Relaxed structures: IrPd on amorphous SiO2

The learned potential PET-MAD made the oxide and the electrode by melting and quenching. DFT then relaxed the atoms toward forces of 0.1 eV/Å.

A periodic stack of oxide and electrode (Ir42O68Pd42Si34), relaxed in r2SCAN:
186
Lattice="10.5 0 0 0 10.5 0 0 0 26.3331" pbc="T T T"
Si 5.002 2.065 0.047
O 1.305 4.065 0.002
O 3.573 2.769 0.223
Si 1.838 8.202 0.208
O 1.405 6.639 0.317
O 6.046 8.689 0.29
Si 4.598 9.438 0.479
O 8.459 9.874 0.531
O 7.903 4.194 0.58
Si 2.354 3.428 1.038
O 6.049 2.406 1.224
Si 7.383 8.879 1.208
O 1.384 9.147 1.44
O 8.181 7.502 1.61
Si 7.408 3.122 1.754
O 1.513 2.329 1.863
O 4.238 9.6 2.035
O 8.53 1.975 2.074
O 2.961 4.51 2.075
O 6.818 9.441 2.61
O 10.066 10.328 2.872
Si 1.096 9.707 2.958
O 7.033 3.822 3.178
Si 8.391 7.137 3.171
Si 5.324 9.77 3.196
Si 9.207 1.153 3.33
Si 1.407 2.048 3.46
O 1.929 0.495 3.573
O 5.472 0.781 3.726
Si 3.1 4.495 3.696
O 9.44 5.935 3.662
O 6.963 6.86 3.897
O 1.56 8.456 3.881
O 10.362 2.125 3.97
O 4.612 4.178 4.113
O 2.221 3.215 4.236
O 2.609 5.943 4.198
O 9.194 8.213 4.162
O 4.804 8.796 4.335
O 8.073 0.828 4.435
Si 6.123 3.84 4.546
Si 2.113 7.318 4.917
Si 6.528 0.929 4.97
Si 9.724 6.893 5.024
O 6.271 2.468 5.411
Si 6.969 6.523 5.512
O 6.57 4.968 5.609
O 0.691 6.885 5.671
O 3.249 7.819 5.934
Si 4.898 8.742 5.966
O 6.183 10.175 5.966
O 8.515 6.627 6.085
O 5.964 7.518 6.282
Pd 1.251 0.85 6.792
Pd 10.184 3.357 6.987
Pd 7.88 10.13 7.464
Pd 3.366 9.367 7.585
Pd 3.7 1.763 7.799
Pd 0.61 5.598 8.137
Pd 7.663 3.526 8.225
Ir 9.53 1.427 8.634
Ir 1.431 2.422 8.773
Pd 3.328 5.342 8.823
Ir 9.812 7.78 9.045
Pd 7.092 8.017 8.963
Pd 1.016 10.105 9.086
Ir 6.845 1.18 9.188
Ir 5.273 3.24 9.312
Ir 4.628 0.002 9.396
Ir 5.855 5.712 9.386
Ir 1.86 7.593 9.428
Ir 8.381 5.708 9.461
Ir 4.446 7.838 9.503
Ir 9.995 3.784 9.69
Ir 8.87 9.942 9.878
Ir 3.21 1.899 10.59
Ir 1.877 4.207 10.641
Ir 0.204 6.094 10.848
Pd 8.428 2.197 11.021
Pd 2.863 9.453 11.08
Pd 6.387 9.609 11.127
Pd 0.606 1.387 11.277
Ir 6.901 4.328 11.254
Ir 0.303 8.681 11.286
Ir 5.675 1.784 11.441
Pd 8.369 7.661 11.462
Ir 4.327 4.09 11.631
Pd 3.029 6.7 11.639
Pd 5.809 6.918 11.697
Pd 10.207 3.839 12.295
Pd 8.769 10.405 12.468
Ir 3.614 0.649 12.877
Ir 2.231 2.952 12.916
Pd 8.416 5.603 13.148
Ir 4.547 8.786 13.079
Ir 1.148 10.086 13.159
Ir 6.263 0.422 13.495
Pd 7.699 2.72 13.515
Ir 5.868 5.024 13.545
Pd 0.792 6.1 13.485
Ir 9.747 8.29 13.73
Ir 7.04 8.42 13.675
Ir 3.322 5.307 13.77
Pd 10.214 1.64 14
Pd 4.772 2.692 14.013
Pd 2.507 8.56 14.824
Pd 9.868 4.05 14.927
Ir 5.086 7.049 14.91
Ir 2.226 1.174 14.956
Ir 8.267 10.429 15.135
Ir 4.544 10.327 15.289
Ir 2.133 3.729 15.397
Ir 8.123 6.93 15.429
Pd 7.36 4.403 15.62
Ir 6.526 1.707 15.739
Ir 0.309 10.014 15.654
Ir 4.685 4.587 15.864
Ir 0.225 7.275 15.851
Ir 2.58 6.263 16.041
Ir 6.511 8.799 16.285
Pd 4.014 2.152 16.698
Pd 0.433 2.031 16.803
Ir 0.523 4.931 16.925
Ir 8.948 8.781 17.018
Pd 4.12 8.299 17.177
Pd 2.536 0.031 17.342
Pd 6.232 6.318 17.354
Pd 8.282 0.983 17.503
Pd 8.849 3.579 17.593
Pd 5.541 0.195 17.759
Pd 6.125 3.381 17.794
Pd 8.943 6.24 17.845
Pd 1.548 8.11 17.851
Pd 2.268 3.485 18.149
Pd 3.701 5.728 18.22
Pd 0.007 10.314 18.338
Pd 1.031 5.939 19.116
O 2.926 10.487 20.211
O 2.972 2.839 20.392
O 4.314 5.333 20.402
O 7.494 1.167 20.466
O 4.646 8.091 20.547
O 9.599 9.902 20.668
O 5.463 3.042 20.897
Si 4.139 9.611 20.924
O 5.235 0.326 20.973
Si 2.565 1.385 21.023
Si 4.068 3.853 21.096
O 0.961 1.361 21.187
Si 6.155 1.641 21.276
Si 8.232 0.035 21.368
Si 4.561 6.666 21.369
Si 0.005 0.227 21.801
O 7.171 9.503 22.043
O 5.857 6.194 22.286
O 3.261 6.684 22.356
O 3.574 9.343 22.429
O 9.157 0.833 22.495
O 3.331 1.386 22.48
O 3.543 4.153 22.61
O 6.707 1.877 22.788
O 0.777 9.791 22.846
Si 3.714 0.102 23.433
Si 3.215 5.508 23.491
Si 6.547 9.405 23.569
O 5.303 10.468 23.844
Si 5.907 6.416 23.941
O 5.856 8.022 23.949
Si 7.052 2.399 24.28
O 8.017 3.696 24.263
O 1.794 5.517 24.255
O 7.913 9.519 24.415
Si 1.023 9.999 24.437
O 4.5 5.77 24.479
O 2.532 0.14 24.561
O 7.154 5.95 24.879
O 5.617 2.655 24.993
O 10.263 0.296 25.091
O 1.05 8.586 25.176
O 7.852 1.398 25.266
Si 8.684 0.036 25.407
Si 8.24 4.824 25.421
O 9.775 5.417 25.388
Si 0.901 5.452 25.64
O 3.424 8.486 26.223
O 4.748 0.465 26.292

A periodic stack of oxide and electrode (Ir42O68Pd42Si34), relaxed in r2SCAN:
186
Lattice="10.5 0 0 0 10.5 0 0 0 27.2143" pbc="T T T"
O 3.386 0.268 0.149
O 1.148 6.122 0.163
O 2.478 3.815 0.624
O 5.059 8.789 0.904
Si 6.487 8.055 1.046
O 9.859 7.891 1.231
O 7.614 9.148 1.414
Si 4.03 9.945 1.353
Si 0.284 6.581 1.465
O 9.892 5.278 1.855
O 1.43 1.628 2.008
O 2.782 9.154 2.019
Si 2.262 3.05 2.059
Si 9.054 8.99 2.132
O 9.776 10.441 2.136
O 6.348 6.907 2.217
O 4.814 0.525 2.263
O 9.684 2.659 2.687
O 1.259 7.049 2.685
Si 0.018 1.243 2.768
O 3.668 2.788 2.8
O 1.39 4.039 2.992
Si 10.271 4.159 2.979
O 3.811 6.871 2.979
Si 2.562 7.914 3.031
Si 5.314 7.242 3.415
Si 4.474 1.548 3.457
O 8.767 8.385 3.62
O 5.46 8.878 3.739
O 5.805 2.165 4.146
O 0.312 0.795 4.308
O 9.847 4.791 4.372
O 3.562 0.716 4.527
O 2.475 8.632 4.482
O 7.258 4.416 4.787
O 5.591 6.906 5.013
Si 6.947 2.817 5.08
O 8.405 2.072 5.168
Si 8.66 8.249 5.236
Si 5.703 8.538 5.336
Si 3.053 9.898 5.314
Si 8.657 5.039 5.423
O 8.653 6.671 5.667
Si 0.149 0.135 5.778
O 7.218 8.887 5.813
O 9.848 9.207 5.79
O 4.431 9.287 6.076
O 1.744 10.339 6.208
O 6.755 2.604 6.695
O 9.043 4.093 6.707
O 9.955 1.17 6.855
Si 8.617 2.429 6.861
Pd 2.596 3.557 7.836
Pd 5.011 2.226 7.905
Pd 1.96 6.169 8.008
Pd 2.421 0.85 8.183
Pd 4.414 9.516 8.325
Pd 7.387 9.844 8.327
Pd 4.769 5.133 8.586
Ir 10.178 0.244 8.948
Pd 8.502 2.64 9.208
Pd 10.095 4.897 9.249
Pd 7.457 5.327 9.333
Pd 1.61 8.99 9.285
Pd 6.106 7.732 9.469
Pd 0.784 2.492 9.609
Pd 9.195 8.111 9.695
Ir 3.494 7.121 9.861
Ir 5.677 0.679 9.973
Ir 3.547 2.235 9.994
Ir 5.994 3.186 10.093
Pd 2.461 4.587 10.289
Ir 1.029 6.74 10.356
Ir 8.264 0.349 10.485
Ir 4.14 9.253 10.831
Ir 2.233 0.429 11.102
Pd 5.325 5.655 11.12
Ir 10.437 9.816 11.347
Ir 7.512 6.989 11.516
Pd 9.693 2.306 11.767
Pd 7.691 4.27 11.781
Ir 6.541 9.53 11.794
Ir 0.098 4.806 11.899
Ir 6.837 1.739 12.082
Ir 1.818 2.736 12.156
Pd 4.313 3.477 12.25
Ir 9.965 7.391 12.177
Pd 2.894 6.109 12.338
Pd 2.076 8.611 12.543
Pd 4.261 0.47 12.84
Pd 5.125 7.686 13.019
Ir 8.785 0.232 13.166
Ir 0.896 0.672 13.439
Ir 8.655 5.804 13.678
Ir 7.87 8.306 13.693
Pd 5.937 5.269 13.771
Pd 8.345 2.96 14.053
Ir 0.76 6.099 14.071
Ir 6.45 0.008 14.223
Pd 5.63 2.595 14.324
Pd 0.47 3.371 14.315
Pd 10.477 8.716 14.399
Ir 2.927 2.094 14.452
Pd 3.103 4.694 14.475
Ir 3.021 7.334 14.731
Ir 2.786 9.911 14.85
Ir 5.255 8.6 15.536
Ir 9.713 0.476 15.602
Ir 7.288 6.843 15.753
Ir 4.626 0.811 16.037
Pd 7.024 4.199 16.033
Ir 9.618 5.208 16.008
Ir 4.81 5.995 16.136
Pd 7.288 1.534 16.181
Ir 7.719 9.394 16.356
Ir 4.153 3.388 16.484
Ir 1.294 6.744 16.503
Pd 1.462 1.509 16.566
Ir 9.6 2.784 16.639
Pd 1.574 4.106 16.738
Ir 1.037 9.39 16.686
Ir 9.499 7.625 17.02
Ir 3.363 8.224 17.181
Ir 5.58 9.735 17.875
Ir 7.829 5.812 18.053
Pd 3.052 0.094 18.18
Pd 3.098 5.731 18.244
Pd 10.118 0.43 18.263
Pd 5.349 1.912 18.345
Ir 5.508 4.585 18.258
Ir 7.588 0.541 18.519
Pd 7.797 3.163 18.459
Pd 10.454 5.531 18.525
Pd 5.439 7.148 18.47
Pd 7.813 8.45 18.804
Pd 1.24 8.012 18.883
O 0.01 3.288 20.064
O 2.342 2.137 20.735
O 4.796 0.927 21.037
Si 0.759 2.158 21.043
O 0.172 0.631 21.112
O 5.929 5.612 21.066
O 10.39 8.331 21.22
Si 10.057 4.167 21.407
Si 3.744 2.125 21.517
O 8.443 4.215 21.488
O 4.428 3.557 21.648
O 0.109 5.68 21.705
Si 7.369 5.378 21.856
O 8.223 6.758 21.859
Si 0.017 9.784 22.017
Si 9.817 7.048 22.083
Si 5.101 4.859 22.304
O 0.357 3.083 22.363
Si 4.68 0.246 22.532
O 3.968 9.296 22.642
O 1.335 9.646 22.946
O 9.13 9.808 22.891
O 3.577 1.411 22.997
O 6.523 4.769 23.16
O 3.958 5.556 23.182
O 6.036 0.344 23.403
Si 2.681 9.092 23.643
O 9.925 7.497 23.666
O 2.558 7.538 24.067
Si 8.947 8.734 24.131
O 7.491 8.044 24.337
O 10.139 1.653 24.484
Si 3.613 6.391 24.529
Si 6.121 0.509 25.027
O 4.995 7.111 24.998
O 2.993 9.934 24.97
O 7.577 1.114 25.435
Si 6.285 7.982 25.428
O 9.332 9.661 25.421
Si 9.177 0.797 25.536
O 4.82 1.359 25.507
O 2.944 5.404 25.646
O 2.107 1.779 25.692
Si 0.569 2.264 25.725
O 5.911 9.54 25.667
Si 3.331 0.744 25.843
O 0.701 3.877 25.938
Si 1.832 4.806 26.695
O 10.033 1.471 26.795
O 6.821 7.372 26.832

A periodic stack of oxide and electrode (Ir42O68Pd42Si34), relaxed in r2SCAN:
186
Lattice="10.5 0 0 0 10.5 0 0 0 27.4751" pbc="T T T"
Si 2.56 5.766 0.096
O 0.352 2.452 0.386
Si 1.309 9.943 0.402
O 0.994 5.914 0.539
Si 10.468 7.183 0.56
O 0.826 8.499 0.893
O 3.422 4.986 1.248
O 5.892 8.745 1.307
Si 3.6 3.361 1.405
O 1.399 0.427 1.673
O 9.283 7.115 1.655
Si 0.942 1.976 1.839
O 4.91 2.792 2.139
O 2.262 2.846 2.158
O 6.585 0.679 2.385
Si 6.373 9.565 2.623
O 10.287 2.109 2.967
Si 5.885 1.963 3.119
Si 8.962 7.724 3.12
O 7.845 8.933 3.068
O 5.057 9.447 3.601
O 6.905 3.06 3.739
O 10.468 7.941 3.8
O 8.27 6.552 3.987
O 9.913 4.418 4.151
O 5.105 1.329 4.402
Si 10.118 2.82 4.423
O 2.682 0.525 4.485
O 4.192 4.431 4.537
Si 4.223 10.454 4.61
O 1.948 5.971 4.728
Si 9.06 5.536 4.954
Si 0.88 7.222 4.985
O 1.021 2.581 5.167
O 8.775 2.373 5.294
Si 7.381 3.275 5.287
Si 3.436 5.667 5.358
Si 2.082 1.464 5.731
O 4.077 7.106 5.669
O 1.783 8.361 5.676
O 7.896 4.756 5.755
O 10.153 6.433 5.809
Si 4.428 3.485 5.913
O 4.15 9.646 6.014
O 3.426 2.281 6.217
O 6.005 3.119 6.185
Si 3.27 8.314 6.524
O 3.741 4.763 6.765
O 1.342 0.762 6.929
Pd 9.302 8.044 7.347
Pd 1.016 4.437 8.256
Pd 1.261 9.725 8.28
Pd 2.217 7.134 8.365
Pd 8.988 5.628 8.509
Pd 4.204 9.162 8.635
Pd 8.9 10.194 8.783
Pd 3.683 5.053 8.909
Pd 7.232 2.515 9.035
Pd 0.432 1.792 9.103
Pd 7.09 7.933 9.114
Pd 6.485 5.118 9.461
Ir 6.482 10.46 9.619
Ir 10.317 7.944 9.658
Pd 2.93 0.926 9.921
Ir 9.352 3.631 10.195
Ir 0.376 5.651 10.411
Pd 4.845 7.224 10.38
Ir 2.161 3.603 10.508
Ir 2.275 8.662 10.482
Ir 0.193 10.172 10.83
Ir 5.481 1.784 10.886
Pd 8.575 1.23 10.997
Pd 8.428 6.367 11.009
Ir 4.703 4.228 11.198
Ir 2.679 5.986 11.252
Pd 8.129 9.005 11.316
Pd 4.62 9.775 11.305
Ir 7.251 3.716 11.615
Ir 0.495 2.124 11.77
Pd 0.466 7.678 12.245
Ir 3.326 2.142 12.265
Pd 6.165 6.118 12.355
Ir 2.099 10.416 12.45
Ir 9.753 4.582 12.585
Pd 6.867 0.378 12.795
Pd 3.226 7.922 12.844
Ir 1.706 4.144 13.171
Ir 5.888 8.492 13.224
Pd 9.707 10.032 13.334
Ir 5.69 2.793 13.479
Pd 8.523 7.226 13.538
Pd 8.751 2.254 13.608
Pd 3.964 5.397 13.61
Pd 4.419 0.279 13.893
Ir 7.521 4.628 14.038
Pd 1.04 1.495 14.371
Ir 0.476 6.283 14.456
Ir 1.503 9.213 14.575
Ir 3.436 2.732 14.744
Ir 7.549 9.414 14.895
Pd 10.351 3.814 15.153
Pd 6.315 6.89 15.226
Ir 4.042 8.428 15.166
Ir 6.784 1.384 15.291
Ir 9.82 8.387 15.582
Ir 5.321 4.321 15.662
Ir 2.346 4.94 15.687
Pd 9.509 0.591 15.911
Ir 8.812 5.959 15.929
Ir 2.943 0.324 16.048
Ir 7.813 3.442 16.349
Ir 1.835 7.361 16.399
Ir 5.591 10.018 16.55
Ir 1.948 2.598 16.839
Ir 4.261 6.478 16.83
Ir 4.812 2.036 16.904
Ir 6.677 5.596 17.445
Ir 8.099 9.002 17.388
Pd 0.906 9.747 17.391
Ir 10.066 2.664 17.483
Ir 3.542 8.935 17.738
Pd 7.727 1.126 17.805
Pd 1.115 4.844 18.029
Pd 10.229 7.267 18.032
Pd 3.733 4.16 18.135
Ir 5.952 8.004 18.118
Ir 9.046 4.834 18.184
Pd 2.932 0.932 18.587
Pd 6.316 3.349 18.682
Pd 2.696 6.775 18.954
Pd 5.462 0.009 19.087
Pd 7.941 6.926 19.373
Pd 5.229 5.982 19.582
O 7.638 1.825 20.322
O 10.084 0.144 20.833
O 10.019 2.823 20.831
Si 9.152 1.469 21.013
O 0.083 7.89 21.164
O 0.706 5.214 21.455
O 5.733 0.502 21.555
Si 6.877 1.662 21.797
Si 10.318 9.364 21.843
Si 10.487 3.843 21.983
Si 0.682 6.701 22.127
O 8.353 1.329 22.464
O 2.17 7.209 22.569
O 8.907 9.211 22.594
O 3.803 9.324 22.58
O 6.188 2.728 22.817
O 1.125 9.587 22.824
O 0.965 2.965 22.945
O 9.225 4.308 22.928
Si 5.079 10.252 22.881
Si 2.445 8.682 23.221
O 10.257 6.613 23.473
O 6.354 9.457 23.465
Si 7.927 9.33 23.849
O 4.623 0.944 23.892
Si 5.506 2.275 24.245
Si 9.642 5.277 24.181
Si 0.862 3.034 24.562
O 8.035 7.96 24.641
O 8.377 0.027 24.824
O 2.67 8.52 24.821
O 4.655 3.471 24.898
O 0.371 4.538 24.945
O 10.291 2.036 25.212
O 2.269 2.607 25.183
O 8.44 5.559 25.226
O 6.568 1.836 25.368
Si 3.405 3.456 25.93
Si 8.304 7.039 25.905
Si 7.559 0.751 26.012
O 2.829 4.934 26.203
O 4.928 8.633 26.214
Si 3.33 8.542 26.306
O 9.737 7.326 26.6
Si 10.125 1.536 26.735
O 0.221 0.035 26.84
O 7.099 7.33 26.942
O 6.893 10.075 26.867
O 8.543 1.53 27.017
O 2.734 9.806 27.122
O 3.065 7.242 27.216
Si 6.203 8.669 27.205
O 3.729 2.773 27.357

A periodic stack of oxide and electrode (Ir42O68Pd42Si34), relaxed in r2SCAN:
186
Lattice="10.5 0 0 0 10.5 0 0 0 26.5854" pbc="T T T"
Si 7.542 3.877 0.073
O 6.238 4.827 0.132
O 0.189 2.64 0.584
O 8.866 4.611 0.637
Si 4.749 5.291 0.558
O 8.622 9.256 0.774
O 2.739 2.028 0.911
O 7.35 2.572 1.021
O 0.88 5.122 1.158
Si 10.207 4.013 1.305
O 4.724 6.722 1.335
Si 3.635 7.929 1.327
O 4.117 4.189 1.545
O 2.177 7.35 1.686
O 10.034 7.285 1.843
O 5.088 1.759 1.933
Si 3.757 2.675 1.974
Si 0.909 6.463 2.074
Si 9.327 8.708 2.118
Si 6.587 2.149 2.385
O 3.972 9.05 2.422
O 10.464 9.668 2.727
O 9.972 3.837 2.909
O 7.407 0.981 3.174
O 8.129 8.641 3.2
O 3.08 2.731 3.432
O 6.434 3.378 3.462
O 0.817 1.385 3.642
O 0.935 5.929 3.621
O 7.457 6.11 3.567
Si 4.467 9.21 3.943
Si 7.203 7.665 4.042
O 5.711 8.19 4.128
Si 0.223 10.458 4.122
O 4.816 0.273 4.187
Si 0.16 4.606 4.174
Si 1.919 2.255 4.453
Si 7.916 0.869 4.738
O 9.297 0.119 4.876
O 1.162 3.619 4.967
Si 6.631 3.24 5.073
Si 7.961 5.706 5.09
O 3.385 8.907 5.1
O 9.45 5.086 5.172
O 1.167 9.758 5.191
O 8.017 2.403 5.282
O 2.501 1.328 5.626
O 7.792 7.286 5.577
O 6.808 0.162 5.714
Si 5.266 0.757 5.693
O 5.409 2.394 5.724
O 6.863 4.699 5.728
Si 2.609 10.172 6.041
Pd 2.956 7.247 6.628
O 4.248 0.102 6.743
Pd 9.709 4.578 7.659
Pd 2.11 5.054 7.736
Pd 0.224 7.086 7.704
Pd 7.179 7.713 7.804
Pd 1.877 9.159 7.994
Pd 9.172 1.796 8.219
Pd 9.503 9.512 8.17
Pd 4.662 6.09 8.341
Pd 7.069 4.863 8.53
Pd 7.068 0 8.568
Pd 4.796 3.416 8.607
Pd 4.839 8.813 8.894
Pd 0.958 2.956 9.061
Pd 4.595 0.906 9.264
Ir 0.758 0.438 9.449
Ir 8.833 6.618 9.523
Ir 6.954 2.427 9.766
Ir 0.571 5.506 9.815
Pd 2.885 7.184 9.979
Ir 9.03 3.788 10.119
Pd 3.023 4.452 10.132
Ir 6.352 6.988 10.121
Pd 0.392 8.257 10.224
Ir 8.184 8.921 10.389
Ir 2.814 9.784 10.368
Pd 9.008 1.063 10.751
Pd 2.439 1.834 10.944
Pd 6.337 0.167 11.182
Ir 6.901 4.744 11.296
Pd 4.971 2.795 11.38
Ir 4.565 5.835 11.732
Ir 4.928 8.384 11.713
Ir 0.655 3.748 11.799
Ir 9.351 5.577 11.923
Pd 0.702 10.331 12.017
Ir 1.648 6.115 12.081
Pd 3.995 0.293 12.513
Pd 7.468 7.371 12.496
Pd 8.52 3.093 12.731
Ir 3.01 3.866 12.703
Pd 2.546 8.461 12.709
Ir 8.473 10.007 12.744
Pd 10.195 7.892 12.813
Pd 6.455 1.715 13.422
Pd 0.301 1.894 13.462
Pd 5.672 4.403 13.697
Ir 6.15 9.506 13.744
Ir 5.26 7.053 14.079
Ir 0.287 5.335 14.188
Ir 3.927 2.2 14.27
Pd 8.114 5.464 14.325
Ir 2.998 5.726 14.389
Ir 2.16 0.305 14.52
Ir 10.295 9.895 14.512
Pd 8.271 8.24 14.934
Pd 1.396 7.793 14.967
Ir 3.798 9.002 15.062
Ir 9.482 3.209 15.226
Ir 1.848 3.442 15.166
Pd 8.196 0.687 15.281
Ir 5.522 0.69 15.66
Ir 6.862 3.244 15.784
Ir 4.359 4.038 16.081
Ir 6.005 8.426 16.213
Ir 6.312 5.721 16.334
Ir 9.865 6.756 16.318
Ir 0.424 1.24 16.399
Ir 4.016 6.734 16.515
Ir 3.136 1.527 16.575
Ir 1.637 5.598 16.611
Ir 8.613 4.781 16.988
Ir 9.799 9.4 16.973
Ir 1.889 9.751 16.969
Ir 0.395 3.592 17.351
Pd 8.591 2.092 17.553
Ir 4.394 9.927 17.573
Pd 7.248 10.146 17.736
Pd 5.556 2.057 17.779
Pd 7.92 7.494 17.819
Ir 1.042 7.644 17.959
Pd 5.326 7.772 18.696
Pd 3.028 6.223 18.852
Pd 2.802 8.969 19.344
O 5.136 3.724 19.478
O 7.707 3.096 20.461
O 2.815 2.108 20.566
O 0.044 3.198 20.579
Si 3.938 3.334 20.597
Si 6.297 3.887 20.7
O 2.665 4.421 20.761
O 9.301 0.955 20.988
Si 9.109 2.563 21.146
Si 1.604 3.153 21.095
O 6.616 5.437 21.072
O 0.225 9.051 21.058
O 8.793 6.922 21.26
O 5.139 3.293 21.753
Si 9.817 7.97 21.937
Si 10 10.316 21.885
Si 7.53 6.305 22.099
O 8.982 9.244 22.615
O 1.435 2.91 22.683
O 8.859 2.855 22.716
O 6.783 7.556 22.808
O 0.438 0.48 23.029
O 0.155 7.16 23.062
O 8.055 5.314 23.26
O 2.355 5.073 23.57
Si 8.763 3.994 23.862
Si 1.333 3.888 23.951
O 5.041 9.342 24.021
O 3.364 7.367 24.094
Si 6.409 8.402 24.138
O 10.299 4.33 24.242
Si 0.602 0.007 24.582
Si 0.441 7.599 24.609
O 1.218 9.02 24.575
Si 2.756 6.047 24.776
O 7.471 9.302 24.906
Si 4.311 8.271 25.027
O 7.889 3.474 25.117
O 1.932 3.353 25.338
O 5.712 7.411 25.252
O 9.665 10.498 25.308
O 1.334 6.531 25.413
O 9.546 7.813 25.385
O 1.529 0.9 25.515
Si 8.81 9.213 25.764
O 3.766 5.434 25.858
Si 1.576 2.223 26.427
O 3.632 8.64 26.442

A periodic stack of oxide and electrode (Ir42O68Pd42Si34), relaxed in r2SCAN:
186
Lattice="10.5 0 0 0 10.5 0 0 0 27.4635" pbc="T T T"
O 5.002 4.224 0.058
Si 0.088 5.834 0.203
O 0.61 1.542 0.393
Si 10.212 2.908 0.547
O 6.543 9.804 0.516
O 3.936 7.939 0.589
O 0.343 4.36 0.838
O 0.153 9.454 0.832
O 10.133 6.881 1.352
Si 4.963 4.966 1.479
O 6.243 6.034 1.579
O 3.508 5.641 1.716
O 9.134 2.705 1.75
Si 3.324 7.256 1.909
Si 0.308 8.244 1.913
Si 6.877 9.995 2.077
O 1.848 7.841 2.172
O 8.432 10.396 2.291
O 5.99 0.81 2.549
O 5.534 4.166 2.825
Si 6.71 5.346 3.013
O 6.59 8.682 3
O 8.207 4.766 3.137
Si 8.954 3.332 3.233
O 4.181 7.638 3.201
O 10.111 8.728 3.307
Si 9.375 10.152 3.594
O 0.071 0.754 3.805
Si 5.257 0.956 3.953
O 10.422 3.379 3.975
Si 5.572 7.817 3.988
O 3.778 1.599 4.1
O 8.064 2.359 4.159
O 6.42 6.418 4.174
O 4.985 9.921 4.399
Si 0.23 2.021 4.827
O 8.397 10.339 4.896
O 6.142 1.515 5.236
Si 8.082 1.358 5.497
Si 3.095 1.313 5.566
O 1.669 2.029 5.553
O 5.022 7.914 5.601
Si 4.51 9.418 5.884
O 3.009 10.164 5.913
O 9.633 1.867 6.027
O 4.118 1.93 6.685
O 7.464 1.244 7.042
Si 5.723 1.294 6.975
O 5.386 10.162 7.011
Pd 10.162 3.075 8.015
Pd 2.235 9.181 8.058
Pd 6.78 6.633 8.243
Pd 2.665 2.412 8.516
Pd 9.423 6.539 8.721
Pd 0.386 0.724 8.818
Pd 5.159 4.556 8.869
Pd 4.128 7.168 8.881
Pd 8.156 10.384 8.87
Pd 6.179 2.068 9.093
Pd 8.053 4.302 9.154
Ir 1.554 6.866 9.263
Ir 10.403 8.809 9.395
Pd 4.219 0.057 9.506
Ir 0.361 4.663 9.819
Ir 6.311 8.642 9.807
Ir 2.895 4.586 10.208
Pd 8.941 2.041 10.456
Pd 1.319 2.329 10.736
Ir 4.088 2.467 10.695
Ir 7.594 6.536 10.729
Ir 2.034 9.078 10.698
Ir 8.477 8.974 11.004
Ir 5.16 6.148 11.083
Pd 6.329 3.782 11.177
Pd 6.482 0.462 11.285
Ir 4.466 8.697 11.372
Ir 0.025 10.492 11.446
Pd 10.323 6.806 11.482
Ir 2.61 6.664 11.616
Pd 8.934 4.519 11.819
Ir 3.145 0.537 11.974
Ir 1.098 4.49 12.327
Ir 7.683 2.477 12.842
Ir 10.199 2.242 12.859
Pd 3.866 4.619 12.943
Ir 8.425 0.019 13.146
Pd 7.333 7.872 13.105
Pd 5.052 2.135 13.204
Ir 10.118 8.631 13.281
Pd 2.507 8.759 13.297
Ir 4.682 7.217 13.41
Ir 2.281 2.523 13.496
Pd 6.543 5.232 13.471
Pd 5.466 9.811 13.602
Ir 1.04 0.262 13.921
Pd 9.139 6.11 14.042
Pd 1.489 6.385 14.046
Ir 0.161 3.958 14.777
Ir 3.473 0.535 14.912
Ir 6.917 1.179 14.88
Ir 8.059 3.589 15.089
Pd 8.504 8.832 15.333
Ir 4.045 3.239 15.428
Pd 9.638 1.404 15.503
Pd 3.755 5.844 15.533
Ir 6.077 7.56 15.475
Ir 0.857 8.537 15.529
Ir 3.537 8.426 15.713
Ir 1.698 2.042 15.996
Ir 6.179 4.917 16.055
Ir 0.144 6.185 16.289
Ir 5.524 10.02 16.343
Ir 8.17 6.428 16.641
Ir 1.842 4.447 16.719
Ir 6.197 2.543 16.992
Ir 1.988 10.222 17.042
Ir 7.81 0.432 17.167
Ir 3.921 1.45 17.286
Pd 9.579 3.946 17.257
Ir 10.007 9.66 17.346
Pd 2.266 7.052 17.626
Ir 7.31 8.516 17.677
Pd 4.206 4.217 17.855
Pd 5.121 6.815 17.888
Pd 0.22 1.553 18.13
Pd 7.13 4.736 18.386
Pd 3.973 9.245 18.438
Pd 9.802 7.4 18.495
Pd 5.86 0.627 18.942
Pd 8.147 2.191 18.907
Pd 1.242 9.115 19.253
Pd 8.611 9.928 19.673
Pd 6.184 8.586 19.902
O 8.161 4.191 20.314
O 10.489 5.675 20.508
O 0.246 2.97 20.557
Si 9.776 4.235 20.851
O 1.344 0.499 21.517
O 1.293 8.095 21.482
Si 0.435 1.862 21.809
Si 0.687 6.553 21.756
Si 7.618 4.482 21.914
O 9.443 1.296 22.019
Si 8.699 10.176 22.042
O 7.404 6.061 22.055
O 8.004 8.531 22.076
O 1.818 5.484 22.266
Si 1.054 9.569 22.308
O 6.331 3.677 22.416
O 9.164 4.147 22.402
O 9.949 6.778 22.742
O 7.327 0.228 22.768
Si 8.365 7.156 22.819
O 1.23 2.858 22.892
O 10.046 9.579 22.854
O 3.713 3.684 23.085
Si 2.153 4.178 23.227
Si 5.215 3.267 23.567
O 2.026 9.627 23.596
O 5.467 1.687 23.868
Si 6.867 0.877 24.136
O 8.032 6.929 24.384
O 8.048 1.897 24.633
O 1.884 4.835 24.708
O 5.517 4.051 24.935
O 1.278 7.551 24.908
Si 1.702 9.131 25.101
O 6.769 10.315 25.362
Si 2.047 6.235 25.518
O 3.614 6.623 25.677
O 0.629 10.103 25.846
Si 8.139 6.619 25.96
O 5.544 8.246 26.048
O 3.063 9.189 25.964
Si 8.335 2.043 26.211
Si 6.18 4.128 26.403
O 7.061 5.484 26.386
O 9.549 5.982 26.441
Si 4.036 7.99 26.452
Si 6.774 9.171 26.511
O 9.514 3.088 26.551
O 7.999 8.105 26.63
O 6.983 2.755 26.795
O 8.91 0.626 26.864
O 1.539 6.164 27.049
Si 10.459 0.157 27.228
